Relaxed point defects in ZnAlAsSe (R3m)

Each is one defect in a periodic cell, named by the atoms that it adds and removes. Nearby atoms may have rearranged, and its site needn't be the most stable one. Unless it was free, the lattice is the bulk crystal's, which may come from another functional.

One interstitial As atom (Al12As13Se12Zn12, charge +3), relaxed in r2SCAN+rVV10:
49
Lattice="-7.9937 2.3076 -6.5216 -1.9984 -8.0765 -6.5216 -9.9921 1.1538 6.5216" pbc="T T T"
As -9.999 -5.939 -10.695
Al -9.998 -3.735 -9.882
Se -7.97 0.038 -7.473
Se -3.994 -6.891 -7.353
Se -9.99 -3.515 -7.422
Se -13.983 -3.438 -7.349
Se -5.983 -3.441 -7.348
Zn -15.984 -4.585 -6.488
Zn -12.025 -4.635 -6.499
Zn -7.966 -4.625 -6.48
Zn -10.034 -1.165 -6.448
As -6.155 -1.051 -4.172
As -15.97 -4.583 -4.081
As -11.977 -4.646 -4.1
As -7.948 -4.565 -4.082
As -3.983 -4.588 -4.111
As -10.052 -1.175 -4.079
As -17.99 -1.136 -4.13
As -14.02 -1.101 -4.093
As -11.94 2.35 -4.079
Al -12.057 -2.332 -3.359
Al -4.246 -2.146 -3.351
Al -9.942 -5.694 -3.293
Al -8.05 -2.291 -3.293
Al -10.023 1.117 -3.297
Al -13.914 1.186 -3.29
Al -5.946 1.199 -3.29
Al -6.024 -5.766 -3.217
Al -13.976 -5.698 -3.232
Al -15.933 -2.3 -3.227
As -1.991 -3.443 -2.803
Se -9.974 -5.747 -0.867
Se -11.998 -2.291 -0.924
Se -8.006 -2.276 -0.872
Se -4.06 -2.255 -0.894
Se -13.977 1.196 -0.864
Se -9.991 1.166 -0.875
Se -5.979 1.178 -0.892
Zn -10.029 -3.426 -0.076
Zn -15.965 0.029 -0.051
Zn -11.996 -0.015 -0.082
Zn -7.985 0.032 -0.05
Zn -11.979 -6.879 -0.049
Zn -6.056 -3.453 0.026
Zn -13.942 -3.416 -0.036
Zn -4.005 0.057 0.046
As -11.986 0.014 2.388
As -7.821 0.116 2.352
Al -9.739 -0.988 3.125

One interstitial As atom (Al12As13Se12Zn12, charge -1), relaxed in r2SCAN+rVV10:
49
Lattice="-7.9937 2.3076 -6.5216 -1.9984 -8.0765 -6.5216 -9.9921 1.1538 6.5216" pbc="T T T"
As -9.922 -5.724 -10.644
Al -9.95 -3.413 -9.849
Se -3.87 -6.808 -7.463
Se -5.992 -3.502 -7.356
Se -9.903 -3.367 -7.408
Se -7.686 0.049 -7.443
Se -14.203 -3.71 -7.337
Zn -11.976 -4.454 -6.55
Zn -16.184 -4.772 -6.451
Zn -8.012 -4.597 -6.468
Zn -9.729 -1.013 -6.534
Zn -14.508 -1.346 -6.262
As -3.916 -4.575 -4.188
As -15.967 -4.609 -4.058
As -11.932 -4.562 -4.139
As -7.935 -4.57 -4.056
As -17.944 -1.113 -4.081
As -9.911 -1.108 -4.127
As -5.911 -1.149 -4.051
As -11.948 2.409 -4.054
As -14.011 -1.129 -3.967
Al -13.916 -5.756 -3.376
Al -11.924 -2.257 -3.397
Al -9.932 1.213 -3.391
Al -9.941 -5.708 -3.322
Al -7.933 -2.267 -3.286
Al -3.845 -2.255 -3.329
Al -13.939 1.22 -3.318
Al -5.961 1.158 -3.299
Al -5.913 -5.664 -3.224
Al -15.99 -2.304 -3.247
Se -4.669 -3.538 -1.123
As -3.18 -1.718 -1.067
Se -11.951 -2.197 -0.966
Se -9.852 1.302 -0.969
Se -9.987 -5.703 -0.89
Se -8.14 -2.236 -0.858
Se -13.921 1.086 -0.893
Se -5.987 1.195 -0.87
Zn -13.879 -3.394 -0.054
Zn -11.791 0.126 -0.116
Zn -11.945 -6.89 -0.011
Zn -10.092 -3.415 0.036
Zn -7.973 0.059 0.015
Zn -15.849 -0.073 0.063
Zn -3.973 0.18 0.075
As -11.866 0.052 2.256
As -7.929 0.065 2.416
Al -9.919 -1.092 3.175

One interstitial As atom (Al12As13Se12Zn12, charge -3), loosely relaxed in r2SCAN+rVV10:
49
Lattice="-7.9937 2.3076 -6.5216 -1.9984 -8.0765 -6.5216 -9.9921 1.1538 6.5216" pbc="T T T"
As -9.943 -5.74 -10.691
Al -10.003 -3.447 -9.835
Se -14.077 -3.63 -7.426
Se -9.982 -3.363 -7.394
Se -3.828 -6.455 -7.279
Se -6.035 -3.484 -7.337
Se -7.505 -0.088 -7.282
Zn -9.998 -0.868 -6.641
Zn -16.054 -4.75 -6.455
Zn -11.963 -4.563 -6.513
Zn -8.044 -4.643 -6.515
Zn -14.439 -1.41 -6.421
As -9.998 -1.153 -4.2
As -11.994 2.303 -4.2
As -12.04 -4.703 -4.106
As -7.991 -4.614 -4.097
As -15.937 -4.698 -4.034
As -3.995 -4.509 -3.965
As -14.111 -1.226 -4.042
As -5.904 -1.204 -3.966
As -18.03 -1.07 -4.034
Al -9.952 1.178 -3.472
Al -12.02 -2.359 -3.445
Al -14.048 1.152 -3.445
Al -9.984 -5.764 -3.336
Al -5.978 -5.78 -3.343
Al -7.995 -2.286 -3.345
Al -5.989 1.137 -3.312
Al -13.966 -6.082 -3.222
Al -16.078 -2.362 -3.24
Al -3.832 -2.212 -3.095
As -2.133 -1.232 -1.698
Se -9.764 1.285 -1.073
Se -11.961 -2.223 -1.041
Se -13.896 1.128 -1.041
Se -9.951 -5.75 -0.896
Se -8.187 -2.296 -0.907
Se -5.9 1.112 -0.871
Se -4.547 -2.627 -0.653
Zn -11.755 0.129 -0.446
Zn -3.751 -0.15 -0.118
Zn -7.933 -0.003 0.009
Zn -10.136 -3.457 0.067
Zn -13.903 -3.142 0.167
Zn -15.669 -0.086 0.166
As -12.018 -0.019 1.837
As -8.094 0.002 2.415
Al -10.248 -0.979 3.3
Zn -10.019 1.138 6.434

One interstitial As atom (Al12As13Se12Zn12, charge +2, atomic moments summing to 0.6 μB), relaxed in r2SCAN+rVV10:
49
Lattice="-7.9937 2.3076 -6.5216 -1.9984 -8.0765 -6.5216 -9.9921 1.1538 6.5216" pbc="T T T"
As -10.001 -5.71 -10.614
Al -9.98 -3.431 -9.798
Se -3.988 -6.891 -7.394
Se -10.025 -3.431 -7.389
Se -6.045 -3.412 -7.447
Se -8.006 0.048 -7.424
Se -14.065 -3.667 -7.18
Zn -7.995 -4.614 -6.618
Zn -9.986 -1.107 -6.556
Zn -2.014 -8.058 -6.498
Zn -11.929 -4.701 -6.46
Zn -16.13 -4.752 -6.381
As -3.799 -4.371 -4.299
As -8.022 -4.61 -4.171
As -9.993 -1.108 -4.151
As -5.985 -1.041 -4.156
As -11.98 2.109 -4.178
As -11.905 -4.556 -4.067
As -14.006 -1.216 -4.134
As -18.017 -1.107 -4.111
As -15.986 -4.622 -4.015
Al -16.032 -2.295 -3.361
Al -3.838 -2.03 -3.406
Al -13.917 -5.666 -3.296
Al -11.958 -2.257 -3.337
Al -8.012 -2.197 -3.334
Al -14.008 1.054 -3.333
Al -9.919 1.154 -3.296
Al -6.016 1.23 -3.278
Al -10.021 -5.821 -3.212
Al -6.373 -6.287 -3.023
As -5.814 -3.928 -3.033
Se -3.98 -2.284 -0.951
Se -11.971 -2.266 -0.921
Se -8.01 -2.311 -0.897
Se -13.994 1.115 -0.905
Se -9.96 1.133 -0.894
Se -6.02 1.151 -0.863
Se -9.988 -5.765 -0.822
Zn -14.024 -3.392 -0.186
Zn -4.003 0.03 -0.07
Zn -6.01 -3.486 -0.019
Zn -10.02 -3.438 0.007
Zn -16.026 0.034 -0.044
Zn -11.981 0.025 -0.023
Zn -7.997 -0.021 0.031
As -7.942 -0.003 2.434
As -11.836 0.16 2.371
Al -9.952 -1.121 3.201

One interstitial As atom (Al12As13Se12Zn12, charge -2, atomic moments summing to 0.6 μB), relaxed in r2SCAN+rVV10:
49
Lattice="-7.9937 2.3076 -6.5216 -1.9984 -8.0765 -6.5216 -9.9921 1.1538 6.5216" pbc="T T T"
As -9.925 -5.734 -10.725
Al -9.988 -3.438 -9.882
Se -14.074 -3.653 -7.442
Se -6.025 -3.491 -7.355
Se -9.953 -3.384 -7.447
Zn -11.933 -4.536 -6.563
Zn -10.267 -1.056 -6.575
Zn -16.051 -4.759 -6.503
Zn -8.028 -4.628 -6.514
Zn -14.605 -1.507 -6.328
As -11.949 -4.598 -4.159
As -9.978 -1.142 -4.173
As -11.978 2.312 -4.152
As -15.948 -4.649 -4.087
As -7.969 -4.599 -4.111
As -17.985 -1.121 -4.098
As -3.971 -4.511 -4.038
As -14.078 -1.207 -4.006
As -5.893 -1.187 -4.045
Al -9.928 1.188 -3.479
Al -5.962 -5.753 -3.355
Al -9.955 -5.748 -3.352
Al -11.977 -2.297 -3.382
Al -7.964 -2.283 -3.361
Al -5.972 1.139 -3.36
Al -13.971 1.153 -3.363
Al -13.907 -5.798 -3.286
Al -16.046 -2.352 -3.247
Al -3.854 -2.223 -3.096
As -2.458 -1.343 -1.324
Se -9.776 1.284 -1.058
Se -11.961 -2.145 -0.963
Se -9.921 -5.74 -0.922
Se -13.732 -5.373 -0.904
Se -8.2 -2.289 -0.926
Se -17.562 1.149 -0.91
Se -13.843 1.084 -0.945
Se -5.938 1.154 -0.923
Se -4.745 -2.767 -0.73
Zn -11.695 0.164 -0.171
Zn -10.147 -3.458 0.009
Zn -4.13 -0.29 -0.02
Zn -7.917 0.003 -0.038
Zn -13.893 -3.212 0.08
Zn -15.752 -0.054 0.068
As -11.882 0.051 2.177
As -7.949 0.023 2.368
Al -9.961 -1.088 3.216
Zn -9.966 1.16 6.407

One interstitial Al atom (Al13As12Se12Zn12, charge +3), loosely relaxed in r2SCAN+rVV10:
49
Lattice="-7.9937 2.3076 -6.5216 -1.9984 -8.0765 -6.5216 -9.9921 1.1538 6.5216" pbc="T T T"
As -10.02 -5.786 -10.644
Al -9.89 -3.522 -9.823
Se -3.985 -6.958 -7.4
Se -13.991 -3.456 -7.353
Se -6.008 -3.473 -7.38
Se -10.043 -3.434 -7.418
Se -8.011 0.018 -7.4
Zn -8.148 -4.698 -6.592
Zn -15.996 -4.622 -6.512
Zn -12.009 -4.647 -6.51
Zn -13.99 -1.156 -6.478
Zn -9.987 -1.141 -6.496
Al -5.994 -3.458 -4.953
As -15.964 -4.641 -4.096
As -11.982 -4.595 -4.105
As -7.974 -4.608 -4.094
As -4.011 -4.614 -4.083
As -5.996 -1.171 -4.077
As -17.993 -1.125 -4.095
As -13.974 -1.149 -4.07
As -10.019 -1.142 -4.096
As -11.99 2.272 -4.098
Al -15.984 -2.309 -3.48
Al -13.952 -5.765 -3.309
Al -10.085 -5.824 -3.288
Al -11.99 -2.312 -3.303
Al -10 1.145 -3.285
Al -13.988 1.15 -3.304
Al -5.996 1.272 -3.299
Al -5.992 -5.887 -3.213
Al -8.091 -2.253 -3.21
Al -3.891 -2.253 -3.212
Se -9.966 -5.754 -0.887
Se -11.966 -2.288 -0.873
Se -6 1.1 -0.894
Se -13.96 1.164 -0.875
Se -9.994 1.15 -0.872
Se -7.987 -2.313 -0.83
Se -4 -2.309 -0.833
Zn -13.865 -3.539 -0.073
Zn -15.986 0.138 -0.069
Zn -11.955 -6.91 -0.012
Zn -10 -3.464 0.011
Zn -11.985 0.006 0.02
Zn -8.031 -0.003 0.018
Zn -3.986 0.001 0.023
As -11.958 0.016 2.423
As -7.968 -0.006 2.421
Al -9.967 -1.128 3.213

Se in place of one Al atom (Al11As12Se13Zn12, charge +1), relaxed in r2SCAN+rVV10:
48
Lattice="-7.9937 2.3076 -6.5216 -1.9984 -8.0765 -6.5216 -9.9921 1.1538 6.5216" pbc="T T T"
As -9.991 -5.773 -10.526
Al -9.987 -3.435 -9.865
Se -3.963 -6.948 -7.377
Se -14.039 -3.464 -7.441
Se -5.969 -3.453 -7.438
Se -10.003 -3.428 -7.437
Se -7.987 0.03 -7.38
Zn -12.008 -4.609 -6.672
Zn -7.994 -4.616 -6.71
Zn -4.004 -4.633 -6.533
Zn -6.006 -1.163 -6.529
Zn -9.993 -1.134 -6.527
Zn -15.995 -4.633 -6.442
Zn -8.004 2.29 -6.392
As -7.906 -4.571 -4.3
As -12.056 -4.576 -4.244
As -4.012 -4.612 -4.122
As -13.99 -1.159 -4.125
As -5.997 -1.175 -4.118
As -9.989 -1.139 -4.117
As -11.974 2.296 -4.117
As -15.921 -4.632 -4.048
As -17.963 -1.095 -4.048
Se -9.961 -5.756 -3.451
Al -13.963 -5.823 -3.268
Al -5.98 -5.801 -3.338
Al -15.979 -2.308 -3.336
Al -11.96 -2.267 -3.302
Al -8.01 -2.287 -3.339
Al -4.004 -2.316 -3.324
Al -5.966 1.139 -3.342
Al -13.936 1.152 -3.302
Al -9.987 1.153 -3.3
Se -8.01 -2.351 -0.919
Se -11.982 -2.331 -0.884
Se -4 -2.313 -0.897
Se -10.031 1.133 -0.884
Se -5.973 1.125 -0.914
Se -14.001 1.163 -0.884
Se -10.01 -5.781 -0.535
Zn -8 -0.017 -0.151
Zn -5.995 -3.469 -0.023
Zn -12.03 -0.028 0
Zn -3.986 -0.014 -0.006
Zn -10 -3.459 0.079
As -7.989 -0.084 2.275
As -12.006 -0.013 2.411
Al -10.022 -1.111 3.252

As in place of one Zn atom (Al12As13Se12Zn11, charge +3), relaxed in r2SCAN+rVV10:
48
Lattice="-7.9937 2.3076 -6.5216 -1.9984 -8.0765 -6.5216 -9.9921 1.1538 6.5216" pbc="T T T"
As -9.991 -5.769 -10.594
Al -10.005 -3.348 -9.861
Se -3.977 -6.918 -7.413
Se -14.006 -3.462 -7.409
Se -9.982 -3.484 -7.444
Se -6.022 -3.473 -7.394
Se -7.98 0.017 -7.414
Zn -11.999 -4.618 -6.553
Zn -15.894 -4.704 -6.463
Zn -8.017 -4.632 -6.473
Zn -14.013 -1.167 -6.512
Zn -10.099 -1.199 -6.51
As -15.966 -4.599 -4.061
As -11.985 -4.599 -4.138
As -8.004 -4.622 -4.062
As -4.035 -4.611 -4.091
As -9.993 -1.19 -4.127
As -6.013 -1.187 -4.09
As -17.964 -1.139 -4.062
As -13.987 -1.15 -4.11
As -12.022 2.324 -4.127
Al -13.94 -5.789 -3.432
Al -10.021 -5.783 -3.411
Al -12.003 -2.304 -3.352
Al -10.098 1.092 -3.38
Al -6.015 -5.78 -3.309
Al -15.955 -2.285 -3.307
Al -8.013 -2.321 -3.31
Al -3.995 -2.306 -3.338
Al -13.992 1.145 -3.345
Al -5.902 1.087 -3.335
Se -9.946 1.174 -0.959
Se -10.007 -5.778 -0.858
Se -11.993 -2.293 -0.918
Se -8.005 -2.324 -0.888
Se -4.017 -2.325 -0.917
Se -13.973 1.145 -0.912
Se -6.005 1.168 -0.918
Zn -11.945 0.02 -0.051
Zn -4.086 -0.081 0.013
Zn -7.997 -0.01 -0.024
Zn -13.967 -3.34 0.05
Zn -10.026 -3.336 0.056
Zn -15.872 -0.038 0.052
As -12.008 -0.008 2.372
As -7.978 -0.001 2.389
Al -9.988 -1.098 3.089
As -10 1.152 6.504

Zn in place of one Se atom (Al12As12Se11Zn13, charge +4), relaxed in r2SCAN+rVV10:
48
Lattice="-7.9937 2.3076 -6.5216 -1.9984 -8.0765 -6.5216 -9.9921 1.1538 6.5216" pbc="T T T"
As -9.988 -5.77 -10.605
Al -10.112 -3.396 -9.792
Se -4.036 -6.885 -7.466
Se -13.973 -3.412 -7.458
Se -7.98 -0.055 -7.464
Se -9.983 -3.473 -7.408
Se -5.982 -3.458 -7.41
Zn -11.999 -4.6 -6.581
Zn -10.031 -1.174 -6.57
Zn -7.974 -4.6 -6.543
Zn -15.523 -4.87 -6.415
Zn -8.456 2.041 -6.435
Zn -17.993 -3.464 -4.863
As -9.974 -1.151 -4.169
As -11.976 2.32 -4.17
As -15.99 -4.623 -4.064
As -12.03 -4.575 -4.149
As -7.969 -4.601 -4.12
As -4.045 -4.603 -4.138
As -17.991 -1.154 -4.064
As -6.006 -1.204 -4.142
As -13.947 -1.13 -4.139
Al -9.998 -5.773 -3.849
Al -6.002 -5.795 -3.369
Al -11.952 -2.272 -3.375
Al -8.018 -2.3 -3.367
Al -13.938 1.17 -3.377
Al -13.88 -5.867 -3.345
Al -4.02 -2.322 -3.337
Al -15.87 -2.243 -3.271
Al -5.995 1.015 -3.269
Al -10.102 1.089 -3.32
Se -12.013 -2.31 -0.945
Se -7.938 -2.316 -0.934
Se -3.982 -2.302 -0.931
Se -14.004 1.137 -0.949
Se -9.975 1.166 -0.921
Se -5.996 1.169 -0.884
Zn -11.987 0.007 -0.087
Zn -7.984 -0.01 -0.06
Zn -13.988 -3.443 -0.002
Zn -5.947 -3.437 -0.006
Zn -15.967 -0.014 -0.007
Zn -4.03 -0.026 -0.05
Zn -9.978 -2.925 0.107
As -12.039 -0.029 2.327
As -7.979 -0.054 2.372
Al -10.021 -1.012 3.179

Zn in place of one Se atom (Al12As12Se11Zn13, charge -2), relaxed in r2SCAN+rVV10:
48
Lattice="-7.9937 2.3076 -6.5216 -1.9984 -8.0765 -6.5216 -9.9921 1.1538 6.5216" pbc="T T T"
As -9.954 -5.751 -10.399
Al -9.971 -3.407 -9.753
Se -14.228 -3.522 -7.458
Se -5.981 -3.453 -7.502
Se -3.806 -6.982 -7.335
Se -10.048 -3.389 -7.349
Se -7.944 0.197 -7.342
Zn -7.99 -4.619 -6.708
Zn -4.035 -4.663 -6.553
Zn -12.173 -4.536 -6.59
Zn -6.055 -1.16 -6.555
Zn -9.915 -1.045 -6.536
Zn -16.584 -4.91 -6.39
Zn -19.17 -4.12 -6.078
As -7.897 -4.559 -4.332
As -11.996 -4.599 -4.195
As -13.986 -1.15 -4.188
As -3.986 -4.623 -4.108
As -9.983 -1.138 -4.11
As -5.991 -1.145 -4.11
As -11.97 2.304 -4.104
As -15.93 -4.667 -4.036
As -17.996 -1.091 -4.049
Al -9.885 -5.702 -3.57
Al -15.983 -2.31 -3.406
Al -11.997 -2.31 -3.367
Al -13.995 1.152 -3.363
Al -6.017 -5.754 -3.348
Al -7.988 -2.334 -3.349
Al -3.983 -2.304 -3.343
Al -9.994 1.149 -3.293
Al -13.915 -5.765 -3.235
Al -5.935 1.137 -3.229
Zn -9.764 -5.666 -1.26
Se -8.162 -2.486 -0.937
Se -4.014 -2.322 -0.909
Se -12.083 -2.233 -0.927
Se -13.97 1.032 -0.923
Se -9.98 1.166 -0.87
Se -5.961 1.058 -0.824
Zn -6.082 -3.515 -0.089
Zn -8.026 -0.199 -0.067
Zn -11.97 0.011 0.032
Zn -3.869 0.003 -0.006
Zn -10.56 -3.853 0.112
As -7.983 -0.01 2.328
As -11.965 0.009 2.45
Al -9.947 -1.105 3.28

Zn in place of one Se atom (Al12As12Se11Zn13, charge -4), loosely relaxed in r2SCAN+rVV10:
48
Lattice="-7.9937 2.3076 -6.5216 -1.9984 -8.0765 -6.5216 -9.9921 1.1538 6.5216" pbc="T T T"
As -10.053 -5.806 -10.515
Al -9.935 -3.469 -9.841
Se -13.952 -3.4 -7.469
Se -4.065 -6.97 -7.362
Se -9.987 -3.53 -7.412
Se -5.822 -3.359 -7.377
Se -8.081 -0.046 -7.367
Zn -12.078 -4.674 -6.606
Zn -7.856 -4.539 -6.631
Zn -10.006 -1.238 -6.508
Zn -13.954 -1.13 -6.5
Zn -19.892 -4.568 -6.418
Zn -16.295 -4.024 -6.448
As -12.018 -4.637 -4.222
As -7.939 -4.587 -4.243
As -3.949 -4.612 -4.108
As -10.001 -1.183 -4.083
As -13.928 -1.12 -4.052
As -5.97 -1.113 -4.111
As -12.018 2.314 -4.085
As -15.937 -4.59 -4.036
As -17.939 -1.133 -4.047
Al -9.951 -5.745 -3.393
Al -5.984 -5.729 -3.356
Al -7.953 -2.322 -3.359
Al -13.965 -5.794 -3.295
Al -15.939 -2.28 -3.273
Al -3.96 -2.285 -3.34
Al -10.038 1.127 -3.255
Al -14.054 1.22 -3.251
Al -5.971 1.206 -3.319
Al -11.966 -2.4 -3.249
Zn -10.245 -5.952 -1.138
Se -7.929 -2.311 -0.95
Se -3.969 -2.292 -0.893
Se -10.153 1.059 -0.855
Se -6.047 1.187 -0.89
Se -11.73 -2.58 -0.848
Se -14.096 1.515 -0.85
Zn -12.366 -0.216 -0.199
Zn -8.088 -0.053 -0.083
Zn -13.834 -3.498 -0.024
Zn -4.065 0.032 0.01
Zn -15.949 0.157 -0.028
Zn -9.644 -4.044 0.051
As -11.994 -0.003 2.339
As -8.027 -0.018 2.299
Al -10.002 -1.131 3.22

Zn in place of one Se atom (Al12As12Se11Zn13, charge -3, atomic moments summing to 0.5 μB), loosely relaxed in r2SCAN+rVV10:
48
Lattice="-7.9937 2.3076 -6.5216 -1.9984 -8.0765 -6.5216 -9.9921 1.1538 6.5216" pbc="T T T"
As -9.989 -5.767 -10.482
Al -9.987 -3.446 -9.77
Se -14.125 -3.514 -7.475
Se -5.932 -3.425 -7.476
Se -10.021 -3.434 -7.361
Se -3.856 -6.995 -7.34
Se -7.984 0.15 -7.343
Zn -7.934 -4.581 -6.672
Zn -12.128 -4.562 -6.594
Zn -9.937 -1.09 -6.545
Zn -16.559 -4.768 -6.345
Zn -19.222 -4.187 -6.25
As -7.942 -4.586 -4.302
As -12.02 -4.617 -4.195
As -13.987 -1.152 -4.179
As -3.989 -4.624 -4.119
As -10.001 -1.151 -4.114
As -6 -1.143 -4.115
As -11.994 2.297 -4.114
As -15.948 -4.664 -3.991
As -18.008 -1.102 -3.998
Al -9.944 -5.743 -3.491
Al -6.021 -5.753 -3.357
Al -15.984 -2.306 -3.384
Al -7.993 -2.34 -3.355
Al -12.003 -2.333 -3.349
Al -3.995 -2.307 -3.343
Al -10.003 1.148 -3.3
Al -14.019 1.157 -3.345
Al -13.942 -5.776 -3.232
Al -5.978 1.15 -3.247
Zn -9.654 -5.585 -1.224
Se -8.106 -2.406 -0.95
Se -12.019 -2.274 -0.911
Se -4.017 -2.323 -0.909
Se -13.972 1.11 -0.906
Se -10 1.148 -0.876
Se -5.984 1.112 -0.837
Zn -6.087 -3.519 -0.091
Zn -8.014 -0.154 -0.072
Zn -13.972 -3.517 -0.039
Zn -16.026 0.037 -0.034
Zn -12.008 -0.013 0.002
Zn -3.913 0.011 -0.025
Zn -10.419 -3.89 0.166
As -8.01 -0.029 2.323
As -11.982 0.003 2.435
Al -9.973 -1.117 3.286

Zn in place of one As atom (Al12As11Se12Zn13, charge +1), relaxed in r2SCAN+rVV10:
48
Lattice="-7.9937 2.3076 -6.5216 -1.9984 -8.0765 -6.5216 -9.9921 1.1538 6.5216" pbc="T T T"
Zn -9.95 -5.627 -10.64
Al -10.04 -3.254 -10.112
Se -10.005 -3.523 -7.604
Se -4.102 -6.811 -7.46
Se -6.058 -3.396 -7.452
Se -14.014 -3.478 -7.427
Se -7.995 0.127 -7.304
Zn -11.99 -4.596 -6.57
Zn -8.037 -4.601 -6.572
Zn -9.981 -1.236 -6.59
Zn -16.016 -4.624 -6.512
Zn -13.988 -1.18 -6.531
As -7.992 -4.711 -4.154
As -4.103 -4.52 -4.161
As -9.948 -1.337 -4.167
As -16.238 -4.602 -4.105
As -12.066 -4.627 -4.146
As -5.98 -1.265 -4.125
As -13.994 -1.179 -4.116
As -17.958 -1.002 -4.117
As -11.747 2.214 -4.058
Al -10.031 -5.758 -3.376
Al -14.138 -5.725 -3.396
Al -5.976 -5.831 -3.342
Al -7.941 -2.439 -3.344
Al -16.046 -2.281 -3.349
Al -12.011 -2.343 -3.343
Al -3.965 -2.286 -3.309
Al -13.859 1.119 -3.302
Al -9.806 0.87 -3.233
Al -6.166 0.917 -3.207
Se -9.965 -5.677 -0.914
Se -11.991 -2.288 -0.914
Se -7.955 -2.302 -0.918
Se -3.973 -2.341 -0.886
Se -13.94 1.152 -0.875
Se -9.915 1.112 -0.839
Se -5.961 1.107 -0.812
Zn -12.04 -6.688 -0.303
Zn -9.972 -3.361 -0.001
Zn -14.045 -3.346 -0.038
Zn -15.97 0.046 -0.008
Zn -11.965 -0.012 0.033
Zn -3.951 -0.067 0.062
Zn -7.946 -0.04 0.093
As -11.969 0.025 2.446
As -7.885 -0.012 2.494
Al -9.938 -1.045 3.262

Zn in place of one As atom (Al12As11Se12Zn13, charge -1), relaxed in r2SCAN+rVV10:
48
Lattice="-7.9937 2.3076 -6.5216 -1.9984 -8.0765 -6.5216 -9.9921 1.1538 6.5216" pbc="T T T"
Zn -9.983 -5.538 -10.809
Al -10.203 -3.418 -9.792
Se -3.969 -6.918 -7.427
Se -14.002 -3.462 -7.391
Se -5.999 -3.483 -7.439
Se -7.974 -0.016 -7.44
Se -10.009 -3.38 -7.343
Zn -19.821 -4.611 -6.571
Zn -8.011 -4.644 -6.578
Zn -16.029 -4.605 -6.49
Zn -11.987 -4.55 -6.455
Zn -4.005 -4.641 -6.503
Zn -13.988 -1.159 -6.485
Zn -6.011 -1.186 -6.528
Zn -9.962 -1.087 -6.415
As -8.014 -4.673 -4.164
As -16.219 -4.658 -4.084
As -12.061 -4.568 -4.052
As -4.101 -4.503 -4.089
As -6.004 -1.258 -4.113
As -18.082 -1.189 -4.093
As -14.008 -1.172 -4.07
As -9.942 -1.078 -3.999
As -11.754 2.259 -4.007
Al -10.026 -5.784 -3.409
Al -6.36 0.987 -3.359
Al -6.011 -5.787 -3.322
Al -14.122 -5.715 -3.316
Al -7.997 -2.391 -3.334
Al -16.063 -2.333 -3.345
Al -11.969 -2.261 -3.286
Al -3.991 -2.258 -3.262
Al -13.853 1.145 -3.289
Al -9.595 1.203 -3.041
Se -9.925 -5.724 -1.013
Se -11.994 -2.293 -0.853
Se -7.988 -2.334 -0.881
Se -13.969 1.144 -0.855
Se -5.971 1.101 -0.884
Se -3.99 -2.293 -0.831
Se -9.953 1.154 -0.671
Zn -10.005 -3.49 0.02
Zn -12.017 -0.015 0.089
Zn -7.913 -0.045 0.083
Zn -3.935 0.024 0.089
As -7.909 -0.064 2.48
As -11.978 0.023 2.489
Al -9.967 -1.196 3.191

Zn in place of one As atom (Al12As11Se12Zn13, charge -3), relaxed in r2SCAN+rVV10:
48
Lattice="-7.9937 2.3076 -6.5216 -1.9984 -8.0765 -6.5216 -9.9921 1.1538 6.5216" pbc="T T T"
Zn -10.003 -5.775 -12.87
Zn -10.061 -5.812 -10.61
Al -9.9 -3.661 -9.877
Se -4.021 -6.935 -7.449
Se -13.964 -3.464 -7.393
Se -5.976 -3.453 -7.406
Se -9.972 -3.414 -7.365
Se -8.014 -0.017 -7.449
Zn -4.015 -4.681 -6.45
Zn -16.015 -4.589 -6.498
Zn -11.939 -4.632 -6.514
Zn -8.001 -4.614 -6.511
Zn -13.991 -1.149 -6.488
Zn -6.058 -1.143 -6.451
Zn -9.986 -1.146 -6.434
As -11.977 -4.65 -4.089
As -15.955 -4.611 -4.098
As -7.913 -4.567 -4.095
As -17.969 -1.126 -4.098
As -13.983 -1.149 -4.066
As -3.914 -4.653 -4.042
As -10.042 -1.163 -4.021
As -5.986 -1.063 -4.043
As -12.026 2.272 -4.022
Al -6.119 1.332 -3.354
Al -14 -5.777 -3.33
Al -5.927 -5.783 -3.328
Al -9.913 -5.719 -3.344
Al -4.075 -2.353 -3.325
Al -15.987 -2.306 -3.337
Al -11.995 -2.349 -3.304
Al -7.973 -2.24 -3.331
Al -14.028 1.172 -3.303
Al -9.913 1.202 -3.301
Se -9.969 -5.757 -0.949
Se -12.008 -2.337 -0.864
Se -7.99 -2.279 -0.875
Se -4.003 -2.31 -0.858
Se -14.022 1.151 -0.862
Se -10.052 1.117 -0.813
Se -5.947 1.152 -0.842
Zn -9.984 -3.499 0.023
Zn -7.982 0.053 0.013
Zn -12.029 -0.025 0.066
Zn -3.992 0.005 0.087
As -8.018 0.034 2.438
As -12.042 -0.03 2.47
Al -10.004 -1.158 3.193

Zn in place of one As atom (Al12As11Se12Zn13, charge -2, atomic moments summing to 0.5 μB), loosely relaxed in r2SCAN+rVV10:
48
Lattice="-7.9937 2.3076 -6.5216 -1.9984 -8.0765 -6.5216 -9.9921 1.1538 6.5216" pbc="T T T"
Zn -10.015 -5.672 -10.69
Al -10.078 -3.516 -9.846
Se -3.978 -6.93 -7.431
Se -13.981 -3.461 -7.396
Se -5.994 -3.472 -7.421
Se -9.993 -3.396 -7.36
Se -7.991 -0.008 -7.44
Zn -4.018 -4.666 -6.474
Zn -16.01 -4.601 -6.492
Zn -11.965 -4.59 -6.487
Zn -8.012 -4.635 -6.546
Zn -13.987 -1.156 -6.484
Zn -6.033 -1.166 -6.497
Zn -19.867 -4.61 -6.446
Zn -9.968 -1.115 -6.424
As -16.079 -4.646 -4.088
As -12.014 -4.604 -4.073
As -7.97 -4.622 -4.13
As -4.026 -4.561 -4.064
As -18.031 -1.154 -4.093
As -14.005 -1.167 -4.066
As -5.995 -1.181 -4.084
As -9.992 -1.116 -4.01
As -11.905 2.261 -4.017
Al -9.971 -5.751 -3.375
Al -6.225 1.131 -3.368
Al -5.978 -5.786 -3.325
Al -14.05 -5.738 -3.319
Al -16.035 -2.328 -3.341
Al -11.982 -2.3 -3.297
Al -7.989 -2.321 -3.329
Al -4.022 -2.294 -3.285
Al -13.949 1.158 -3.303
Al -9.776 1.209 -3.17
Se -9.933 -5.738 -0.979
Se -12.008 -2.318 -0.859
Se -7.988 -2.31 -0.876
Se -13.995 1.146 -0.864
Se -5.956 1.12 -0.869
Se -3.993 -2.3 -0.841
Se -10.004 1.136 -0.741
Zn -9.999 -3.492 0.023
Zn -7.949 0.001 0.045
Zn -12.026 -0.022 0.074
Zn -3.955 0.021 0.084
As -12.004 0.003 2.477
As -7.969 -0.012 2.455
Al -9.983 -1.174 3.194
